Relaxed surfaces of Fe7Al12 (P-1)

Miller indices refer to the conventional cell with roughly a = 4.7 Å, b = 6.3 Å, c = 8.6 Å, alpha = 89.0°, beta = 74.0°, gamma = 83.2°. A slab's termination, or an adsorbate's site, needn't be the most stable one. Unless it was free, the lattice is the bulk crystal's, which may come from another functional.

A (10-1) slab (48 Al and 28 Fe atoms), relaxed in PBEsol:
76
Lattice="6.3305 0 0 0.79 10.9846 0 0 0 28.1489" pbc="T T F"
Al 5.148 3.351 7.258
Al 2.202 7.163 7.471
Al 4.624 8.519 7.483
Al 0.902 1.007 7.68
Fe 2.962 2.386 7.743
Al 6.455 5.503 8.119
Al 3.267 0.065 8.394
Fe 0.822 3.224 8.632
Al 2.815 4.661 8.569
Fe 2.564 9.202 8.641
Fe 6.525 7.815 8.731
Fe 5.107 1.537 8.791
Fe 4.244 6.558 8.875
Al 6.675 10.173 8.879
Fe 2.897 2.405 9.974
Al 5.132 3.742 10.017
Al 2.135 7.128 10.031
Al 4.623 8.716 10.075
Al 0.601 1.515 10.408
Al 5.878 6.374 10.682
Al 4.418 0.683 10.945
Al 2.721 10.225 10.867
Al 1.364 4.185 10.959
Fe 3.596 5.473 11.044
Al 6.93 8.684 11.602
Fe 2.3 1.26 12.223
Al 3.67 3.28 12.227
Fe 1.438 6.328 12.229
Fe 4.802 9.702 12.343
Fe 0.017 0.03 12.365
Fe 5.695 4.659 12.369
Al 3.458 7.71 12.353
Al 6.494 2.395 12.97
Fe 3.513 5.538 13.457
Al 2.726 10.142 13.549
Al 4.371 0.796 13.613
Al 5.749 6.826 13.575
Al 1.273 4.621 13.937
Al 6.412 9.451 14.212
Al 2.524 2.291 14.536
Al 4.959 3.93 14.6
Al 1.935 7.246 14.574
Fe 4.171 8.533 14.692
Al 0.401 0.693 15.177
Fe 0.546 3.057 15.784
Fe 2.882 4.369 15.806
Al 4.226 6.361 15.796
Fe 1.99 9.413 15.78
Fe 4.595 1.827 15.926
Fe 6.246 7.744 15.92
Al 4.015 10.792 15.922
Al 0.755 5.388 16.547
Fe 4.089 8.6 17.104
Al 2.477 2.405 17.204
Al 6.321 9.887 17.19
Al 4.963 3.847 17.282
Al 1.806 7.698 17.467
Al 6.294 1.572 17.741
Al 3.061 5.356 18.074
Al 5.55 6.944 18.118
Al 2.553 10.33 18.133
Fe 3.998 0.683 18.175
Al 1.009 3.899 19.27
Fe 3.441 7.514 19.274
Fe 1.788 1.551 19.358
Fe 1.159 6.257 19.417
Fe 5.12 4.87 19.508
Fe 6.862 10.848 19.517
Al 4.869 9.411 19.58
Al 3.627 3.023 19.756
Al 1.23 8.569 20.03
Fe 3.932 0.702 20.406
Al 5.992 2.081 20.468
Al 3.06 5.553 20.666
Al 5.483 6.909 20.677
Al 2.535 10.722 20.892

A (100) slab (72 Al and 42 Fe atoms), relaxed in PBEsol:
114
Lattice="6.3305 0 0 0.4518 17.3382 0 0 0 27.1778" pbc="T T F"
Fe 1.019 4.411 7.147
Fe 1.245 13.08 7.147
Al 6.374 6.655 7.496
Al 2.283 8.365 7.525
Al 6.6 15.324 7.496
Al 2.509 17.034 7.525
Al 3.011 5.755 7.655
Al 3.237 14.424 7.655
Al 0.741 2.081 7.785
Al 0.967 10.75 7.785
Al 4.407 1.365 8.11
Fe 2.86 3.318 8.114
Al 4.632 10.034 8.11
Fe 3.085 11.987 8.114
Al 5.197 4.215 8.419
Al 5.423 12.884 8.419
Fe 4.302 7.587 8.646
Fe 4.528 16.256 8.646
Fe 6.3 0.016 8.893
Fe 6.526 8.685 8.893
Fe 2.359 1.183 9.473
Fe 2.585 9.853 9.473
Al 1.355 4.43 9.62
Al 1.58 13.1 9.62
Al 2.126 7.441 9.94
Al 2.352 16.11 9.94
Fe 3.621 5.481 10.157
Al 5.861 6.502 10.209
Fe 3.847 14.15 10.157
Al 6.087 15.171 10.209
Al 3.66 3.023 10.383
Al 3.886 11.692 10.383
Al 0.221 1.921 10.495
Al 0.447 10.59 10.495
Al 4.432 0.249 10.621
Al 4.658 8.918 10.621
Fe 5.694 4.216 11.025
Fe 5.919 12.886 11.025
Fe 1.432 5.824 11.625
Fe 1.658 14.493 11.625
Al 2.492 1.126 12.021
Al 2.718 9.795 12.021
Al 0.609 8.085 12.121
Al 0.835 16.754 12.121
Al 3.489 7.01 12.29
Al 3.715 15.679 12.29
Al 1.294 3.511 12.404
Fe 3.522 4.575 12.405
Al 1.52 12.181 12.404
Fe 3.748 13.244 12.405
Al 4.985 2.603 12.732
Al 5.211 11.272 12.732
Fe 4.581 0.178 13.122
Al 5.753 5.64 13.066
Fe 4.806 8.847 13.122
Al 5.979 14.309 13.066
Fe 0.564 1.338 13.589
Fe 0.79 10.007 13.589
Fe 2.878 2.497 14.056
Al 1.932 5.705 14.112
Fe 3.104 11.166 14.056
Al 2.157 14.374 14.112
Al 2.474 0.072 14.446
Al 2.7 8.742 14.446
Fe 4.162 6.769 14.772
Al 6.391 7.833 14.774
Fe 4.388 15.438 14.772
Al 6.617 16.502 14.774
Al 4.195 4.334 14.888
Al 4.421 13.003 14.888
Al 0.745 3.26 15.057
Al 0.971 11.929 15.057
Al 4.967 1.549 15.157
Al 5.193 10.218 15.157
Fe 6.253 5.521 15.553
Fe 6.479 14.19 15.553
Fe 1.991 7.128 16.153
Fe 2.217 15.797 16.153
Al 3.027 2.427 16.557
Al 3.252 11.096 16.557
Al 0.907 0.755 16.682
Al 1.133 9.424 16.682
Al 4.025 8.321 16.794
Al 4.251 16.99 16.794
Al 1.823 4.843 16.969
Fe 4.064 5.863 17.021
Al 2.049 13.512 16.969
Fe 4.29 14.532 17.021
Al 5.559 3.904 17.238
Al 5.785 12.573 17.238
Al 6.33 6.914 17.558
Al 6.556 15.583 17.558
Fe 5.099 1.492 17.705
Fe 5.325 10.161 17.705
Fe 1.158 2.66 18.285
Fe 1.384 11.329 18.285
Fe 3.383 3.757 18.532
Fe 3.609 12.427 18.532
Al 2.488 7.13 18.759
Al 2.713 15.799 18.759
Al 3.052 1.31 19.068
Fe 4.825 8.026 19.064
Al 3.278 9.979 19.068
Fe 5.051 16.695 19.064
Al 0.387 0.595 19.393
Al 0.613 9.264 19.393
Al 4.674 5.59 19.523
Al 4.9 14.259 19.523
Al 5.402 2.979 19.652
Al 1.311 4.689 19.682
Al 5.628 11.648 19.652
Al 1.537 13.358 19.682
Fe 0.335 6.934 20.031
Fe 0.561 15.603 20.031

A (01-1) slab (72 Al and 42 Fe atoms), relaxed in PBEsol:
114
Lattice="9.5147 0 0 1.5423 10.3829 0 0 0 29.5672" pbc="T T F"
Al 1.768 6.793 7.227
Al 6.526 6.793 7.227
Fe 0.708 4.595 7.932
Fe 5.465 4.595 7.932
Al 5.178 9 8.034
Al 9.935 9 8.034
Al 2.986 3.854 8.266
Al 7.744 3.854 8.266
Al 4.157 6.528 8.593
Al 8.915 6.528 8.593
Fe 2.795 8.546 8.659
Fe 7.553 8.546 8.659
Al 5.095 2.333 8.804
Al 9.853 2.333 8.804
Al 2.558 0.791 9.041
Al 7.315 0.791 9.041
Fe 1.907 5.893 9.449
Fe 6.664 5.893 9.449
Fe 0.162 0.047 9.628
Fe 4.92 0.047 9.628
Fe 4.592 4.542 10.087
Fe 9.349 4.542 10.087
Al 5.826 7.988 10.473
Al 10.583 7.988 10.473
Fe 3.673 2.113 10.893
Fe 8.43 2.113 10.893
Al 2.237 4.031 10.929
Al 6.995 4.031 10.929
Al 3.453 9.242 10.867
Al 8.211 9.242 10.867
Al 1.277 1.536 11.278
Al 6.034 1.536 11.278
Al 3.43 6.466 11.3
Al 8.187 6.466 11.3
Fe 1.008 5.945 11.885
Fe 5.765 5.945 11.885
Al 5.646 10.325 12.03
Al 10.403 10.325 12.03
Al 4.677 3.793 12.442
Al 9.434 3.793 12.442
Fe 4.578 8.183 12.649
Fe 9.335 8.183 12.649
Al 2.71 2.283 13.243
Al 7.467 2.283 13.243
Al 2.138 7.675 13.311
Al 6.895 7.675 13.311
Fe 0.312 1.607 13.6
Fe 5.069 1.607 13.6
Al 3.334 10.1 13.599
Al 8.092 10.1 13.599
Al 1.996 4.837 13.917
Al 6.754 4.837 13.917
Al 4.406 6.149 13.968
Al 9.163 6.149 13.968
Fe 5.7 9.647 14.431
Fe 10.457 9.647 14.431
Fe 4.007 3.765 14.784
Fe 8.764 3.765 14.784
Fe 3.856 8.266 15.136
Fe 8.613 8.266 15.136
Al 3.607 1.381 15.599
Al 8.365 1.381 15.599
Al 1.26 2.693 15.65
Al 6.017 2.693 15.65
Fe 2.944 5.923 15.967
Fe 7.701 5.923 15.967
Al 1.464 7.813 15.968
Al 6.221 7.813 15.968
Al 5.303 5.248 16.324
Al 10.061 5.248 16.324
Al 2.66 10.238 16.256
Al 7.418 10.238 16.256
Fe 4.978 9.73 16.918
Fe 9.735 9.73 16.918
Al 3.336 3.737 17.126
Al 8.094 3.737 17.126
Al 3.91 7.588 17.537
Al 8.667 7.588 17.537
Fe 2.248 1.585 17.682
Fe 7.005 1.585 17.682
Al 4.583 1.064 18.267
Al 9.341 1.064 18.267
Al 1.979 5.994 18.289
Al 6.736 5.994 18.289
Al 1.019 3.499 18.638
Al 5.776 3.499 18.638
Fe 4.341 5.417 18.674
Fe 9.098 5.417 18.674
Al 1.345 8.671 18.7
Al 6.102 8.671 18.7
Al 3.73 9.925 19.094
Al 8.487 9.925 19.094
Fe 3.422 2.988 19.48
Fe 8.179 2.988 19.48
Fe 3.094 7.483 19.939
Fe 7.851 7.483 19.939
Fe 1.349 1.637 20.119
Fe 6.107 1.637 20.119
Al 5.455 6.739 20.526
Al 10.213 6.739 20.526
Al 2.918 5.197 20.763
Al 7.675 5.197 20.763
Fe 2.003 9.367 20.908
Fe 6.76 9.367 20.908
Al 3.856 1.002 20.975
Al 8.614 1.002 20.975
Al 5.027 3.676 21.301
Al 9.784 3.676 21.301
Al 4.378 8.913 21.533
Al 9.135 8.913 21.533
Fe 2.548 2.935 21.636
Fe 7.305 2.935 21.636
Al 1.488 0.737 22.341
Al 6.245 0.737 22.341

A (101) slab (48 Al and 28 Fe atoms), relaxed in PBEsol:
76
Lattice="6.3305 0 0 0.3382 8.6183 0 0 0 32.2975" pbc="T T F"
Al 0.558 1.594 7.404
Al 2.981 3.06 7.459
Al 5.246 4.324 7.621
Al 4.244 0.733 7.87
Fe 2.485 8.035 8.305
Fe 1.053 3.789 8.659
Fe 3.109 5.232 8.71
Al 0.852 6.226 8.741
Al 4.643 7.095 9.205
Fe 6.313 0.022 9.257
Al 1.905 1.576 9.547
Al 5.557 2.408 9.569
Fe 5.471 4.842 9.961
Fe 3.383 3.36 10.065
Fe 4.007 0.695 10.401
Al 2.263 7.823 10.678
Al 1.189 4.046 11.116
Al 3.487 5.504 11.232
Al 6.241 6.602 11.445
Al 6.16 0.743 11.65
Al 2.712 1.892 12.067
Al 4.976 3.431 12.061
Al 4.126 8.036 12.456
Fe 2.03 6.645 12.834
Fe 0.635 2.55 13.209
Fe 2.721 4.043 13.184
Al 0.463 4.934 13.668
Fe 6.116 7.395 13.83
Al 1.356 0.297 13.855
Al 4.174 5.872 13.936
Al 5.028 1.231 14.033
Fe 4.907 3.608 14.526
Fe 2.808 2.116 14.599
Fe 3.796 8.117 14.897
Al 1.713 6.704 15.29
Al 0.578 2.714 15.689
Al 2.864 4.254 15.745
Al 5.718 5.309 16.134
Al 5.927 8.197 16.164
Al 2.111 0.634 16.554
Al 4.398 2.174 16.609
Al 3.6 6.802 17.008
Fe 1.518 5.39 17.401
Fe 2.168 2.772 17.699
Fe 0.068 1.28 17.772
Al 6.278 3.657 18.266
Al 3.62 4.591 18.443
Al 1.139 7.635 18.363
Fe 5.528 6.111 18.468
Al 4.851 8.572 18.63
Fe 2.255 0.845 19.114
Fe 4.341 2.338 19.089
Fe 3.284 6.861 19.465
Al 1.188 5.47 19.843
Al 6.33 1.457 20.237
Al 2.264 2.996 20.232
Al 5.146 4.146 20.648
Al 5.404 6.904 20.854
Al 1.827 8.003 21.066
Al 3.787 0.842 21.182
Al 3.051 5.684 21.62
Fe 0.969 4.193 21.897
Fe 1.592 1.529 22.233
Fe 5.835 0.046 22.338
Al 5.749 2.48 22.729
Al 3.071 3.312 22.752
Fe 4.994 4.866 23.042
Al 0.671 6.412 23.094
Fe 3.922 1.099 23.639
Al 4.462 7.281 23.556
Fe 2.204 8.275 23.588
Fe 2.829 5.471 23.993
Al 0.732 4.154 24.428
Al 6.061 0.566 24.677
Al 1.996 1.827 24.84
Al 4.418 3.294 24.895

A (010) slab (48 Al and 28 Fe atoms), relaxed in PBEsol with the first 26 atoms held:
76
Lattice="8.6249 0 0 -2.5295 9.1723 0 0 0 25.9921" pbc="T T F"
Fe -0.106 4.457 11.203
Fe -1.371 9.043 11.203
Al -0.176 1.985 11.294
Al -1.441 6.571 11.294
Al 6.267 3.417 11.571
Al 5.003 8.003 11.571
Al 3.845 1.466 12.223
Al 2.581 6.052 12.223
Fe 4.029 3.929 12.445
Fe 2.764 8.515 12.445
Al 1.656 3.436 12.637
Al 0.391 8.023 12.637
Al 7.063 0.843 13.356
Fe -0.768 3.166 13.413
Al 5.798 5.429 13.356
Fe -2.033 7.752 13.413
Al 1.29 0.902 13.471
Al 0.026 5.488 13.471
Al 5.433 2.895 14.19
Al 4.168 7.481 14.19
Fe 3.059 2.402 14.381
Fe 1.795 6.988 14.381
Al 4.508 0.28 14.603
Al 3.243 4.866 14.603
Al 0.821 2.914 15.256
Al -0.444 7.501 15.256
Al 7.373 1.55 7.052
Al 6.108 6.136 7.052
Al 1.517 1.414 7.246
Fe 7.435 4.016 7.212
Al 0.253 6 7.246
Fe 6.17 8.602 7.212
Al 5.142 3.596 7.655
Al 3.877 8.182 7.655
Al 4.264 1.014 8.225
Al 3 5.601 8.225
Fe 2.889 3.131 8.264
Fe 1.624 7.717 8.264
Al 0.554 3.577 8.856
Al -0.711 8.163 8.856
Al 8.249 0.479 9.304
Fe 6.907 2.615 9.298
Al 6.984 5.065 9.304
Fe 5.642 7.202 9.298
Al 2.228 1.653 10.035
Al 0.963 6.239 10.035
Fe 4.423 2.863 10.055
Fe 3.159 7.449 10.055
Fe 2.409 4.219 10.399
Fe 1.144 8.805 10.399
Al 5.84 0.785 10.527
Al 4.575 5.371 10.527
Al 7.268 4.358 15.52
Al 6.003 8.945 15.52
Fe 7.188 1.894 15.668
Fe 5.923 6.48 15.668
Al 2.466 0.984 16.313
Al 1.201 5.57 16.313
Fe 4.701 2.11 16.415
Fe 3.436 6.696 16.415
Fe 2.696 3.539 16.68
Fe 1.431 8.125 16.68
Al 6.1 0.146 16.892
Al 4.835 4.732 16.892
Fe 0.2 3.673 17.465
Fe -1.065 8.259 17.465
Al 0.013 1.154 17.673
Al -1.252 5.741 17.673
Al 6.565 2.922 17.918
Al 5.301 7.508 17.918
Fe 4.155 3.01 18.478
Fe 2.89 7.596 18.478
Al 3.915 0.566 18.61
Al 2.65 5.152 18.61
Al 1.868 2.529 18.859
Al 0.603 7.116 18.859

A (1-11) slab (72 Al and 42 Fe atoms), relaxed in PBEsol:
114
Lattice="8.6249 0 0 -3.026 16.4391 0 0 0 24.5422" pbc="T T F"
Al -0.04 3.761 7.239
Al -1.553 11.981 7.239
Al 0.612 1.283 7.44
Al 5.023 2.374 7.437
Al -0.901 9.503 7.44
Al 3.51 10.594 7.437
Al 6.831 6.934 7.734
Al 5.318 15.154 7.734
Fe 2.836 8.114 7.79
Fe 1.323 16.333 7.79
Al 2.071 5.758 8.137
Al 0.558 13.978 8.137
Fe 0.522 7.709 8.416
Fe -0.991 15.928 8.416
Al 6.644 0.597 8.56
Al 6.095 4.509 8.648
Al 5.131 8.816 8.56
Al 4.582 12.729 8.648
Fe 4.454 6.456 8.686
Fe 2.941 14.675 8.686
Fe 3.743 4.024 8.847
Fe -0.285 5.418 8.813
Fe 2.23 12.243 8.847
Fe -1.798 13.637 8.813
Al 2.982 1.676 8.91
Al 1.469 9.895 8.91
Fe 7.676 2.662 9.224
Fe 6.163 10.882 9.224
Al 1.308 3.685 9.672
Al -0.205 11.905 9.672
Al 0.573 0.827 9.981
Fe 5.208 2.465 9.985
Al -0.94 9.046 9.981
Fe 3.695 10.685 9.985
Al 3.053 8.023 10.233
Al 1.54 16.242 10.233
Al 6.356 6.677 10.414
Al 4.843 14.897 10.414
Al 0.647 6.637 10.603
Al -0.866 14.856 10.603
Al 3.774 5.457 10.84
Al 2.261 13.676 10.84
Al 7.691 4.352 10.984
Al 6.178 12.571 10.984
Fe 3.209 2.977 11.102
Fe 1.696 11.197 11.102
Al 7.032 1.546 11.288
Al 5.519 9.765 11.288
Fe 0.653 2.479 11.818
Fe -0.86 10.698 11.818
Al 2.437 0.773 11.96
Al 0.924 8.993 11.96
Fe 4.809 1.249 12.223
Al 5.365 3.638 12.195
Fe 3.296 9.468 12.223
Al 3.852 11.858 12.195
Fe 0 0 12.271
Al 1.747 4.581 12.347
Fe 2.302 6.971 12.319
Fe -1.513 8.22 12.271
Al 0.234 12.801 12.347
Fe 0.789 15.191 12.319
Al 4.675 7.446 12.582
Al 3.162 15.666 12.582
Fe 6.459 5.741 12.724
Fe 4.946 13.96 12.724
Al 0.08 6.674 13.255
Al -1.433 14.893 13.255
Fe 3.903 5.242 13.44
Fe 2.39 13.462 13.44
Al -0.579 3.868 13.558
Al -2.092 12.087 13.558
Al 3.338 2.763 13.702
Al 1.825 10.982 13.702
Al 6.465 1.583 13.939
Al 4.952 9.802 13.939
Al 0.756 1.542 14.128
Al -0.757 9.762 14.128
Al 4.059 0.197 14.309
Al 2.546 8.416 14.309
Fe 1.904 5.754 14.558
Al 6.539 7.393 14.561
Fe 0.391 13.974 14.558
Al 5.026 15.612 14.561
Al 5.804 4.534 14.871
Al 4.291 12.754 14.871
Fe -0.564 5.557 15.318
Fe -2.077 13.777 15.318
Al 4.13 6.544 15.632
Al 2.617 14.763 15.632
Fe 7.397 2.802 15.729
Fe 3.369 4.196 15.695
Fe 5.884 11.021 15.729
Fe 1.856 12.415 15.695
Fe 2.658 1.764 15.857
Al 1.017 3.71 15.894
Fe 1.145 9.984 15.857
Al -0.496 11.93 15.894
Al 0.468 7.623 15.982
Al -1.045 15.842 15.982
Fe 6.59 0.511 16.126
Fe 5.077 8.73 16.126
Al 5.041 2.461 16.406
Al 3.528 10.681 16.406
Fe 4.276 0.106 16.752
Al 0.281 1.286 16.808
Fe 2.763 8.326 16.752
Al -1.232 9.505 16.808
Al 2.089 5.845 17.105
Al 6.5 6.936 17.102
Al 0.576 14.065 17.105
Al 4.987 15.156 17.102
Al 7.152 4.458 17.303
Al 5.639 12.678 17.303

A (011) slab (72 Al and 42 Fe atoms), relaxed in PBEsol with the first 48 atoms held:
114
Lattice="9.5147 0 0 3.0436 10.4634 0 0 0 28.9184" pbc="T T F"
Fe 4.047 10.016 11.537
Fe 8.804 10.016 11.537
Al 3.434 0.351 11.859
Al 8.192 0.351 11.859
Al 3.589 5.579 12.065
Al 8.346 5.579 12.065
Al 2.676 8.106 12.284
Al 7.434 8.106 12.284
Fe 5.982 6.104 12.573
Fe 10.739 6.104 12.573
Fe 2.611 3.374 12.854
Fe 7.368 3.374 12.854
Al 1.159 1.372 13.143
Al 5.916 1.372 13.143
Al 5.004 3.899 13.362
Al 9.761 3.899 13.362
Al 5.158 9.127 13.568
Al 9.916 9.127 13.568
Fe 7.59 9.925 13.89
Fe 12.347 9.925 13.89
Al 3.57 1.691 14.426
Al 8.327 1.691 14.426
Al 4.538 6.592 14.447
Al 9.295 6.592 14.447
Al 2.207 5.109 14.618
Al 6.964 5.109 14.618
Fe 6.912 7.565 14.633
Fe 11.67 7.565 14.633
Fe 1.542 2.831 15.211
Fe 6.3 2.831 15.211
Al 0.878 0.553 15.803
Al 5.635 0.553 15.803
Fe 3.973 8.56 15.789
Fe 8.731 8.56 15.789
Al 4.272 3.971 15.995
Al 9.029 3.971 15.995
Al 6.348 9.533 15.974
Al 11.105 9.533 15.974
Fe 3.296 6.2 16.531
Fe 8.053 6.2 16.531
Al 5.727 6.998 16.854
Al 10.485 6.998 16.854
Al 2.838 1.763 17.06
Al 7.595 1.763 17.06
Al 1.926 4.29 17.279
Al 6.683 4.29 17.279
Fe 5.231 2.288 17.567
Fe 9.989 2.288 17.567
Al 4.163 9.314 7.083
Al 8.921 9.314 7.083
Al 0.759 1.378 7.41
Al 5.516 1.378 7.41
Fe 6.669 10.136 7.662
Fe 11.426 10.136 7.662
Al 1.94 5.107 8.065
Al 6.697 5.107 8.065
Fe 3.319 7.173 8.137
Fe 8.076 7.173 8.137
Al 5.758 7.658 8.144
Al 10.515 7.658 8.144
Al 3.082 2.504 8.431
Al 7.84 2.504 8.431
Fe 5.503 3.185 8.95
Fe 10.261 3.185 8.95
Al 4.312 5.278 9.234
Al 9.069 5.278 9.234
Al 5.174 10.404 9.462
Al 9.931 10.404 9.462
Fe 4.52 0.878 9.643
Fe 9.277 0.878 9.643
Al 2.832 8.978 9.673
Al 7.589 8.978 9.673
Fe 2.421 6.687 10.202
Fe 7.178 6.687 10.202
Fe 1.727 1.946 10.764
Fe 6.484 1.946 10.764
Al 1.637 4.428 10.811
Al 6.395 4.428 10.811
Al 4.975 7.693 10.853
Al 9.732 7.693 10.853
Al 4.074 2.892 10.963
Al 8.831 2.892 10.963
Fe 4.85 10.028 17.865
Fe 9.607 10.028 17.865
Al 3.42 8.009 18.125
Al 8.178 8.009 18.125
Al 4.171 0.091 18.368
Al 8.928 0.091 18.368
Al 4.454 5.387 18.593
Al 9.211 5.387 18.593
Fe 2.115 6.057 18.95
Fe 6.872 6.057 18.95
Al 3.734 2.824 19.328
Al 8.491 2.824 19.328
Fe 1.331 3.705 19.601
Fe 6.088 3.705 19.601
Al 1.416 1.208 19.699
Al 6.173 1.208 19.699
Al 5.909 8.419 19.712
Al 10.667 8.419 19.712
Fe 3.628 9.406 20.078
Fe 8.386 9.406 20.078
Fe 3.349 4.744 20.789
Fe 8.107 4.744 20.789
Al 3.482 7.171 20.83
Al 8.239 7.171 20.83
Al 3.682 0.395 21.111
Al 8.44 0.395 21.111
Al 5.724 5.584 21.115
Al 10.481 5.584 21.115
Fe 2.484 2.629 21.381
Fe 7.242 2.629 21.381
Al 4.857 3.005 21.801
Al 9.614 3.005 21.801

A (1-10) slab (72 Al and 42 Fe atoms), relaxed in PBEsol:
114
Lattice="10.8971 0 0 0.4914 13.0814 0 0 0 24.605" pbc="T T F"
Fe 9.528 2.838 7.268
Al 1.096 2.607 7.386
Al 2.456 5.197 7.483
Al 6.799 9.006 7.474
Al 7.985 11.633 7.469
Al 5.222 4.67 7.879
Al 10.858 11.296 7.88
Fe 10.396 0.736 8.004
Al 10.401 4.996 7.987
Al 2.286 12.85 8.023
Al 7.971 1.211 8.123
Al 7.459 6.267 8.065
Fe 5.146 7.106 8.059
Al 5.049 11.523 8.134
Fe 3.388 3.05 8.237
Al 2.783 7.881 8.222
Fe 9.072 9.605 8.255
Fe 5.821 2.356 8.529
Fe 0.595 8.939 8.548
Al 4.028 0.861 9.134
Fe 1.085 6.435 9.104
Al 9.735 7.383 9.11
Fe 6.759 12.969 9.101
Al 7.803 3.79 9.159
Al 2.436 10.403 9.241
Al 4.968 9.092 9.4
Al 10.231 2.609 9.519
Fe 3.576 5.941 9.625
Fe 9.217 12.433 9.619
Fe 1.75 1.672 9.661
Fe 7.456 8.192 9.694
Al 1.84 4.138 9.8
Al 7.489 10.649 9.832
Al 5.896 6.338 10.236
Al 0.646 12.884 10.186
Al 4.49 3.556 10.318
Al 10.173 10.117 10.33
Fe 8.245 5.889 10.539
Fe 2.996 12.466 10.557
Al 6.412 1.682 10.794
Al 1.174 8.222 10.809
Al 10.628 5.418 10.875
Al 5.4 12 10.887
Fe 9.08 3.585 11.44
Fe 3.857 10.116 11.367
Al 9.002 1.137 11.473
Fe 2.054 5.953 11.511
Al 3.794 7.682 11.472
Fe 7.742 12.494 11.507
Al 3.114 1.443 11.738
Al 0.57 2.686 11.714
Al 8.825 7.978 11.712
Al 6.22 9.189 11.683
Al 6.757 4.277 11.834
Al 1.526 10.818 11.863
Fe 4.522 5.371 11.98
Fe 10.192 11.918 11.994
Fe 4.959 2.829 12.612
Fe 10.628 9.376 12.626
Al 2.728 3.929 12.743
Al 8.393 10.47 12.771
Al 0.648 0.223 12.867
Al 8.931 5.558 12.923
Al 6.326 6.769 12.894
Al 3.684 12.061 12.891
Al 5.657 0.528 13.133
Fe 7.408 2.253 13.099
Al 0.459 7.065 13.134
Fe 2.199 8.794 13.095
Fe 0.396 4.63 13.239
Fe 6.071 11.162 13.166
Al 9.75 2.747 13.719
Al 4.523 9.329 13.73
Al 3.08 6.525 13.797
Al 8.739 13.065 13.812
Fe 1.258 2.281 14.049
Fe 6.906 8.858 14.067
Al 4.978 4.63 14.275
Al 10.661 11.191 14.287
Al 3.608 1.863 14.419
Al 9.255 8.409 14.37
Al 7.661 4.097 14.773
Al 2.414 10.609 14.806
Fe 7.694 6.555 14.912
Fe 2.504 13.074 14.945
Fe 5.933 2.314 14.986
Fe 0.677 8.806 14.981
Al 4.92 12.137 15.087
Al 10.182 5.655 15.206
Al 1.817 4.344 15.365
Al 7.348 10.957 15.447
Al 10.631 0.804 15.472
Fe 8.391 1.777 15.504
Al 5.416 7.363 15.496
Fe 3.168 8.311 15.502
Fe 3.659 5.807 16.058
Fe 9.329 12.391 16.077
Fe 6.079 5.141 16.35
Al 1.47 6.866 16.383
Fe 0.866 11.697 16.368
Al 6.688 0.455 16.482
Al 10.103 3.223 16.472
Fe 10.004 7.64 16.547
Al 7.692 8.48 16.54
Fe 4.263 0.93 16.602
Al 1.967 1.896 16.583
Al 4.751 9.751 16.618
Al 4.293 3.451 16.725
Al 9.928 10.077 16.727
Al 7.166 3.114 17.136
Al 8.351 5.741 17.132
Al 1.798 9.55 17.122
Al 3.158 12.14 17.219
Fe 5.623 11.909 17.338
